Relaxed surfaces of GeMg7Sb8F40 (P1)

Miller indices refer to the conventional cell with roughly a = 8.1 Å, b = 11.4 Å, c = 9.8 Å, alpha = 110.3°, beta = 76.4°, gamma = 75.4°. A slab's termination, or an adsorbate's site, needn't be the most stable one. Unless it was free, the lattice is the bulk crystal's, which may come from another functional.

A (010) slab (80 F, 2 Ge, 14 Mg and 16 Sb atoms), relaxed in r2SCAN with the first 60 atoms held:
112
Lattice="8.1325 0 0 2.4222 9.5633 0 0 0 34.0757" pbc="T T F"
Sb 1.071 2.713 11.611
Sb 6.387 7.37 11.564
Sb 2.361 7.356 12.103
Sb 5.128 2.735 12.155
F 3.993 8.457 12.614
F 6.665 3.874 12.726
F 2.426 1.669 12.905
F 7.917 6.469 12.968
F 9.76 8.908 13.132
F 6.505 9.129 13.184
F 1.3 4.155 13.439
F 4.245 3.92 13.658
F 5.85 1.575 13.759
F 2.934 6.407 13.806
Mg 2.309 0.137 14.131
Mg 7.748 4.947 14.221
Ge 7.982 9.378 14.551
Mg 2.774 4.668 14.74
F 6.233 5.798 15.113
F 0.902 0.979 15.21
F 4.698 8.063 15.234
F 7.442 3.303 15.291
F 3.885 0.664 15.357
F 9.187 5.388 15.565
F 2.758 3.161 16.035
F 3.843 5.651 16.216
F 6.713 1.032 16.403
F 7.786 7.749 16.55
Sb 5.363 6.861 16.711
Sb 8.244 2.194 16.76
Sb 4.21 2.135 17.316
Sb 9.424 6.847 17.399
F 2.699 0.911 17.768
F 7.988 5.567 17.941
F 3.866 7.976 17.887
F 6.728 3.18 17.995
F 8.093 0.684 18.559
F 5.172 5.437 18.621
F 3.435 3.303 18.717
F 5.067 1.053 18.924
F 8.794 8.003 18.915
F 2.207 5.78 18.998
Mg 4.077 9.393 19.215
Mg 6.888 4.626 19.331
Mg 6.584 0.161 19.783
Mg 3.701 4.922 19.87
F 5.582 8.489 20.055
F 8.415 3.697 20.187
F 1.977 1.413 20.347
F 7.192 6.228 20.454
F 5.423 4.065 20.615
F 2.609 8.878 20.607
F 6.872 1.56 21.105
F 2.674 3.78 21.227
F 3.793 6.395 21.212
F 7.914 8.691 21.296
Sb 1.131 2.598 21.72
Sb 6.37 7.504 21.767
Sb 5.238 2.584 22.259
Sb 2.294 7.527 22.311
Sb 4.464 1.934 7.443
Sb 9.773 6.786 7.428
F 8.109 5.583 7.669
F 2.791 0.77 7.753
F 6.112 3.046 7.917
F 3.274 7.887 7.975
F 5.147 5.472 8.414
F 7.974 0.753 8.531
F 3.484 3.262 8.463
F 8.77 8.08 8.456
F 5.034 0.941 9.004
Mg 6.848 4.649 8.977
F 2.208 5.741 8.962
Mg 3.961 9.475 9.097
Mg 3.848 4.905 9.697
Mg 6.679 0.148 9.805
F 8.32 3.702 9.902
F 5.463 8.464 10.015
F 7.219 6.189 10.175
F 1.93 1.468 10.275
F 5.458 4.027 10.432
F 2.596 8.838 10.486
F 4.03 6.278 11.038
F 7.937 8.551 11.002
F 6.652 1.599 11.112
F 2.635 3.872 11.053
F 6.885 3.721 22.766
F 3.843 8.659 22.885
F 2.592 1.674 23.044
F 7.73 6.403 23.056
F 4.482 4.009 23.392
F 6.59 9.054 23.372
F 1.361 4.184 23.586
F 9.504 8.745 23.724
F 5.942 1.632 23.879
F 2.937 6.422 23.955
Mg 2.563 0.182 24.3
Mg 7.713 4.848 24.259
Mg 7.979 9.514 24.806
Ge 2.643 4.767 25.077
F 0.929 0.797 25.252
F 6.253 5.567 25.418
F 4.87 8.009 25.361
F 7.497 3.16 25.502
F 3.893 0.679 25.572
F 9.092 5.486 25.591
F 7.525 7.8 25.642
F 6.704 0.64 26.25
F 1.796 2.926 26.403
Sb 8.289 1.851 26.711
Sb 5.914 7.037 26.687
F 4.198 6.102 26.953

A (010) slab (80 F, 2 Ge, 14 Mg and 16 Sb atoms), relaxed in r2SCAN with the first 62 atoms held:
112
Lattice="8.1325 0 0 2.4222 9.5633 0 0 0 34.1389" pbc="T T F"
F 6.713 1.032 11.46
F 7.786 7.749 11.607
Sb 8.244 2.194 11.816
Sb 5.363 6.861 11.767
Sb 4.21 2.135 12.372
Sb 9.424 6.847 12.456
F 2.699 0.911 12.825
F 3.866 7.976 12.944
F 7.988 5.567 12.998
F 6.728 3.18 13.052
F 8.093 0.684 13.616
F 5.172 5.437 13.678
F 3.435 3.303 13.774
F 5.067 1.053 13.981
F 8.794 8.003 13.972
F 2.207 5.78 14.055
Mg 4.077 9.393 14.271
Mg 6.888 4.626 14.388
Mg 6.584 0.161 14.839
Mg 3.701 4.922 14.927
F 5.582 8.489 15.111
F 8.415 3.697 15.244
F 1.977 1.413 15.403
F 7.192 6.228 15.511
F 5.423 4.065 15.671
F 2.609 8.878 15.664
F 6.872 1.56 16.161
F 2.674 3.78 16.283
F 3.793 6.395 16.268
F 7.914 8.691 16.352
Sb 1.131 2.598 16.776
Sb 6.37 7.504 16.823
Sb 5.238 2.584 17.316
Sb 2.294 7.527 17.368
F 6.87 3.685 17.827
F 3.831 8.665 17.938
F 7.725 6.46 18.117
F 2.661 1.697 18.181
F 4.504 4.135 18.344
F 1.249 4.357 18.396
F 6.599 8.946 18.652
F 9.543 8.711 18.87
F 5.81 1.635 19.018
F 3.016 6.366 18.971
Mg 7.608 4.928 19.343
Mg 2.493 0.175 19.433
Ge 2.726 4.606 19.763
Mg 8.073 9.46 19.953
F 0.977 1.026 20.325
F 7.575 3.291 20.447
F 6.201 5.77 20.422
F 4.608 8.094 20.504
F 9.184 5.455 20.569
F 3.931 0.616 20.777
F 8.057 7.952 21.248
F 6.72 0.879 21.428
F 3.879 5.823 21.616
F 2.53 2.976 21.763
Sb 8.239 2.089 21.923
Sb 5.41 6.985 21.972
Sb 9.509 6.926 22.528
Sb 4.168 2.075 22.612
F 9.211 8.896 7.298
Sb 2.124 7.276 7.362
Sb 4.801 2.839 7.567
F 6.493 3.99 7.84
F 3.557 8.676 7.877
F 8.471 6.583 8.099
F 3.168 1.73 8.204
F 6.45 8.773 8.414
F 1.382 4.2 8.535
F 5.726 1.612 8.729
F 4.189 4.071 8.933
F 2.683 6.607 9.119
Mg 2.348 0.101 9.191
Mg 7.783 4.88 9.196
Ge 7.871 9.097 9.584
Mg 2.601 4.69 9.947
F 6.318 5.901 10.086
F 0.975 1.021 10.223
F 7.409 3.283 10.334
F 4.608 8.057 10.344
F 4.021 0.417 10.507
F 9.076 5.341 10.726
F 2.726 3.123 11.11
F 3.861 5.614 11.266
F 6.725 3.228 23.019
F 7.989 5.706 23.012
F 3.886 7.994 23.124
F 2.719 0.82 23.204
F 8.014 0.655 23.71
F 5.215 5.549 23.704
F 8.702 8.068 23.928
F 3.525 3.235 24.109
F 2.314 5.848 24.106
F 5.174 1.016 24.191
Mg 6.804 4.635 24.362
Mg 3.911 9.402 24.482
Mg 6.655 0.092 25.128
F 8.455 3.804 25.086
Mg 3.833 4.903 25.114
F 5.566 8.617 25.262
F 7.175 6.283 25.623
F 1.848 1.5 25.737
F 5.558 4.093 25.705
F 2.612 8.804 25.743
F 7.358 1.711 26.194
F 4.513 6.477 26.22
F 2.514 4.05 26.435
F 7.835 8.742 26.455
Sb 0.846 2.853 26.695
Sb 6.193 7.528 26.736

A (110) slab (80 F, 2 Ge, 14 Mg and 16 Sb atoms), relaxed in r2SCAN with the first 46 atoms held:
112
Lattice="9.8653 0 0 3.9487 10.8872 0 0 0 28.8566" pbc="T T F"
F 3.741 0.779 11.749
F 6.145 3.967 11.719
F 9.246 5.601 11.952
F 8.791 8.996 12.063
F 12.918 10.674 12.092
F 6.421 0.788 12.225
F 8.681 2.545 12.316
Sb 2.796 6.599 12.455
Sb 7.859 7.181 12.591
Mg 10.107 3.835 12.66
F 4.53 8.225 12.743
F 1.546 2.217 12.836
F 1.856 4.918 12.997
F 5.546 10.418 13.096
F 4.045 3.056 13.295
F 4.32 5.705 13.402
Sb 7.968 0.826 13.5
Mg 5.681 4.182 13.581
Sb 3.103 1.375 13.758
F 7.13 5.532 13.809
F 9.341 7.277 13.926
F 11.1 9.825 13.955
F 6.912 8.322 14.088
F 6.54 2.549 14.343
F 9.6 4.013 14.53
Ge 5.134 9.006 14.514
F 12.164 7.295 14.551
Mg 10.647 8.388 15.199
F 2.265 2.48 15.361
F 13.372 10.796 15.43
F 5.272 4.199 15.602
F 5.115 7.02 15.718
F 8.977 9.348 15.684
F 6.598 10.439 15.946
F 4.735 1.222 16.041
Sb 8.838 5.247 16.086
Mg 6.175 2.54 16.336
Sb 3.791 5.667 16.366
F 7.358 0.942 16.614
F 7.803 3.623 16.648
F 10.292 7 16.622
F 11.427 9.178 16.883
F 10.368 4.374 17.04
F 9.917 1.785 17.136
Mg 1.773 2.672 17.246
Sb 8.1 10.34 17.192
F 5.85 0.69 6.703
Ge 7.744 1.24 6.659
F 7.894 7.691 7.237
F 7.276 2.561 7.916
F 8.069 0.059 7.952
Mg 4.649 0.519 8.125
F 2.944 1.301 8.092
F 10.326 6.456 8.306
F 10.356 2.41 8.443
F 3.144 6.723 8.445
F 2.809 3.946 8.638
Sb 6.689 8.174 8.687
F 5.796 6.321 8.865
Sb 11.578 8.17 8.888
Mg 4.163 5.252 9.117
F 8.165 9.872 9.16
F 5.417 3.734 9.271
F 7.967 4.592 9.638
F 5.457 1.169 9.699
Sb 1.947 2.289 9.66
F 8.117 7.248 9.766
Mg 9.578 5.682 9.901
F 1.098 0.351 10.109
Sb 6.997 2.919 10.146
F 3.299 8.667 10.155
F 10.617 9.57 10.152
F 11.033 7.03 10.481
F 10.507 3.997 10.605
F 6.146 8.677 10.73
F 3.658 5.467 10.94
Mg 9.157 10.547 11.026
Mg 4.636 9.771 11.338
Sb 8.969 0.06 17.45
F 3.261 3.919 17.629
F 3.05 6.994 17.696
F 7.031 8.598 17.704
F 5.203 5.653 17.786
F 2.727 0.993 17.936
F 8.085 5.979 17.897
F 5.688 2.871 18.283
Mg 11.248 7.726 18.334
Mg 6.599 6.916 18.841
F 8.032 1.097 19.002
F 1.402 2.649 19.206
F 9.849 8.937 19.204
F 12.578 8.983 19.475
F 10.723 6.361 19.567
F 5.006 7.669 19.736
Mg 2.32 1.095 19.841
Sb 4.96 3.829 19.86
F 6.541 5.158 19.877
F 4.832 10.749 19.862
F 7.795 7.734 20.206
F 3.912 2.041 20.289
Sb 9.77 4.484 20.33
F 7.548 10.291 20.411
F 6.092 0.043 20.889
Mg 7.69 1.296 20.86
F 6.304 2.771 20.871
Sb 9.046 9.122 20.995
Sb 3.944 9.003 21.059
F 8.99 2.669 21.277
F 11.362 4.225 21.348
F 12.587 10.647 21.581
F 12.399 7.831 21.706
F 9.074 5.551 21.765

A (1-11) slab (80 F, 2 Ge, 14 Mg and 16 Sb atoms), relaxed in r2SCAN with the first 43 atoms held:
112
Lattice="11.1384 0 0 1.397 12.3377 0 0 0 25.0802" pbc="T T F"
F 5.944 9.709 10.281
F 11.519 9.666 10.389
F 10.701 2.348 10.97
F 5.244 2.169 11.06
F 2.476 2.481 11.146
F 8.001 2.523 11.078
F 7.715 5.297 11.201
F 9.645 7.351 11.238
Mg 6.498 3.72 11.277
F 3.811 7.291 11.347
Mg 0.932 3.667 11.354
F 1.985 5.303 11.398
Mg 4.5 9.261 11.532
F 12.397 12.174 11.494
Mg 10.011 9.423 11.608
F 4.879 4.922 11.709
Sb 9.386 1.071 11.789
F 10.454 4.945 11.755
Sb 3.844 1.053 11.91
F 9.652 11.359 12.047
F 6.866 11.928 12.044
F 4.144 11.192 12.173
F 8.467 9.37 12.908
F 5.756 8.755 12.958
F 11.231 8.917 13.08
F 3.1 9.18 13.082
F 6.186 3.558 13.242
Sb 1.65 7.277 13.177
Sb 7.346 7.333 13.175
F 0.607 3.548 13.336
Mg 8.153 11.309 13.427
Ge 2.557 11.098 13.455
F 1.614 1.202 13.732
F 3.451 3.145 13.745
Mg 4.609 4.744 13.71
F 7.051 0.993 13.759
F 9.035 3.057 13.808
Mg 10.144 4.665 13.801
F 3.03 5.922 13.911
F 8.596 5.826 14.006
F 5.83 6.282 13.963
F 11.338 6.215 14.055
F 6.756 10.917 14.765
F 1.288 5.77 7.121
Sb 0.493 3.58 7.342
Sb 5.933 3.457 7.368
F 9.991 4.65 7.536
F 7.099 5.442 7.499
F 4.434 4.781 7.62
F 11.562 11.714 7.617
F 6.015 11.744 7.744
F 7.532 2.133 7.876
F 10.317 2.104 7.853
Ge 6.53 7.227 7.893
F 1.5 9.285 7.915
F 3.322 11.503 7.95
F 8.879 11.705 7.889
Mg 8.859 0.724 8.028
F 1.905 2.001 7.993
F 4.62 2.081 8.018
Mg 1.182 7.402 8.022
F 7.332 9.516 7.957
Mg 3.214 0.614 8.172
F 2.756 7.18 9.034
F 10.809 7.075 9.056
F 8 7.184 9.112
Sb 1.71 10.883 9.186
Sb 7.412 10.977 9.225
F 6.163 3.862 9.301
F 0.778 4.06 9.266
F 5.499 6.682 9.502
F 9.022 0.479 9.94
Sb 9.398 5.819 9.994
F 3.523 0.347 10.097
Sb 3.698 5.714 10.062
F 3.128 9.669 10.146
F 8.814 9.705 10.073
F 3.825 11.076 14.876
F 1.871 7.951 15.045
F 7.548 7.977 15.044
F 9.397 11.049 14.985
Sb 7.446 2.429 15.065
Sb 1.923 2.571 15.094
F 8.945 1.221 15.532
F 3.465 1.315 15.487
F 4.811 4.388 15.742
F 12.135 11.378 15.657
F 10.477 4.291 15.791
Sb 5.297 9.702 15.817
Sb 10.701 9.865 16.091
F 6.372 1.037 16.266
F 0.905 1.184 16.255
Mg 10.264 0.638 16.793
Mg 4.618 0.851 16.892
Mg 7.848 7.559 16.962
Mg 2.214 7.654 16.967
F 3.67 9.071 16.997
F 5.408 11.343 17.019
F 3.524 6.272 17.144
F 9.094 6.146 17.174
F 6.278 6.327 17.174
F 9.155 8.999 17.23
F 11.847 6.277 17.253
F 6.525 8.997 17.316
F 6.775 3.793 17.44
F 10.547 11.361 17.447
F 12.119 9.042 17.519
F 1.313 3.78 17.581
F 10.063 2.36 17.683
Sb 10.692 4.631 17.734
Sb 5.069 4.745 17.681
F 4.378 2.506 17.756

A (01-1) slab (80 F, 2 Ge, 14 Mg and 16 Sb atoms), relaxed in r2SCAN with the first 58 atoms held:
112
Lattice="8.1325 0 0 2.8336 11.2291 0 0 0 31.5153" pbc="T T F"
F 8.415 2.554 11.447
Sb 8.196 6.273 11.402
F 3.495 3.792 11.494
F 5.442 1.889 11.563
F 6.7 4.734 11.908
F 5.767 9.094 12.23
F 2.487 6.039 12.273
Mg 6.911 2.928 12.623
F 2.618 9.825 12.644
Mg 3.707 2.273 12.681
F 7.532 7.096 13.118
F 3.996 0.48 13.382
F 7.233 1.229 13.573
F 5.216 3.157 13.675
Sb 5.194 10.229 13.815
F 2.19 2.669 13.853
Sb 9.221 10.711 14.058
F 7.955 3.775 14.218
Ge 2.683 7.153 14.599
F 6.827 9.297 14.593
F 4.461 8.637 14.779
F 3.836 4.958 14.91
F 9.141 6.062 15.024
F 9.338 8.495 14.957
Mg 7.565 7.395 15.07
F 10.763 10.652 15.337
F 6.158 6.06 15.371
Sb 1.333 3.662 15.518
F 5.538 0.398 15.706
Sb 5.367 4.139 15.809
F 5.38 11.084 15.856
F 0.558 1.896 15.977
F 3.851 2.602 16.174
F 2.973 7.118 16.53
Mg 0.825 0.162 16.949
Mg 4.012 0.776 16.911
F 8.014 4.382 16.993
F 7.681 7.85 16.979
F 4.565 4.995 17.438
F 3.75 9.55 17.709
F 2.295 1.073 17.947
F 7.149 10.307 17.881
F 7.463 0.585 18.097
Sb 2.251 8.073 18.263
F 5.112 1.632 18.356
Sb 6.327 8.575 18.475
F 9.5 6.209 18.694
Mg 8.029 4.91 18.908
F 6.556 6.306 18.999
F 3.788 7.071 19.05
F 0.966 3.157 19.167
F 6.31 3.857 19.207
Mg 4.872 5.261 19.382
Sb 6.547 1.576 19.744
F 7.871 8.494 19.75
F 3.356 4.091 19.771
Sb 2.486 2.193 20.051
F 5.539 9.703 20.097
Sb 4.18 7.237 6.944
F 8.23 4.332 7.149
F 2.93 5.619 7.086
F 5.55 5.737 7.15
F 8.502 11.131 7.691
F 2.784 7.952 8.097
Mg 6.617 4.4 8.255
Mg 1.52 4.923 8.282
F 5.321 8.024 8.39
F 2.662 0.909 8.581
F 6.53 2.512 8.65
F 1.798 3.266 9.224
Sb 5.13 0.718 9.336
F 8.005 5.489 9.258
F 5.103 4.755 9.467
F 2.687 5.695 9.736
Sb 1.139 1.437 9.783
F 7.01 10.125 9.817
Mg 5.56 8.912 10.243
F 4.112 10.296 10.197
F 9.546 10.905 10.167
F 6.63 7.234 10.615
F 3.845 7.918 10.689
Mg 2.472 9.324 10.751
F 9.085 8.146 10.966
Sb 4.142 5.639 11.127
F 2.543 1.325 11.196
F 2.495 9.034 20.214
F 8.507 11.085 20.244
F 0.918 0.772 20.321
F 8.145 5.239 20.879
F 5.332 5.887 21.187
Mg 3.923 10.076 21.241
Mg 8.917 9.492 21.43
F 1.699 3.018 21.686
F 8.951 7.643 22.057
F 2.442 0.055 22.225
F 5.818 1.9 22.234
F 10.391 10.489 22.169
Sb 7.314 6.167 22.4
F 4.259 8.536 22.463
F 6.516 4.257 22.706
F 7.367 9.909 22.704
Sb 3.436 6.592 22.918
F 8.763 5.151 23.443
Mg 1.655 3.362 23.577
F 3.161 4.524 23.739
F 8.067 2.467 23.841
Ge 6.165 2.727 23.843
F 5.093 6.41 23.91
Sb 6.106 10.903 23.983
F 2.622 1.665 24.142
F 4.934 0.518 24.439
F 2.663 7.326 24.497
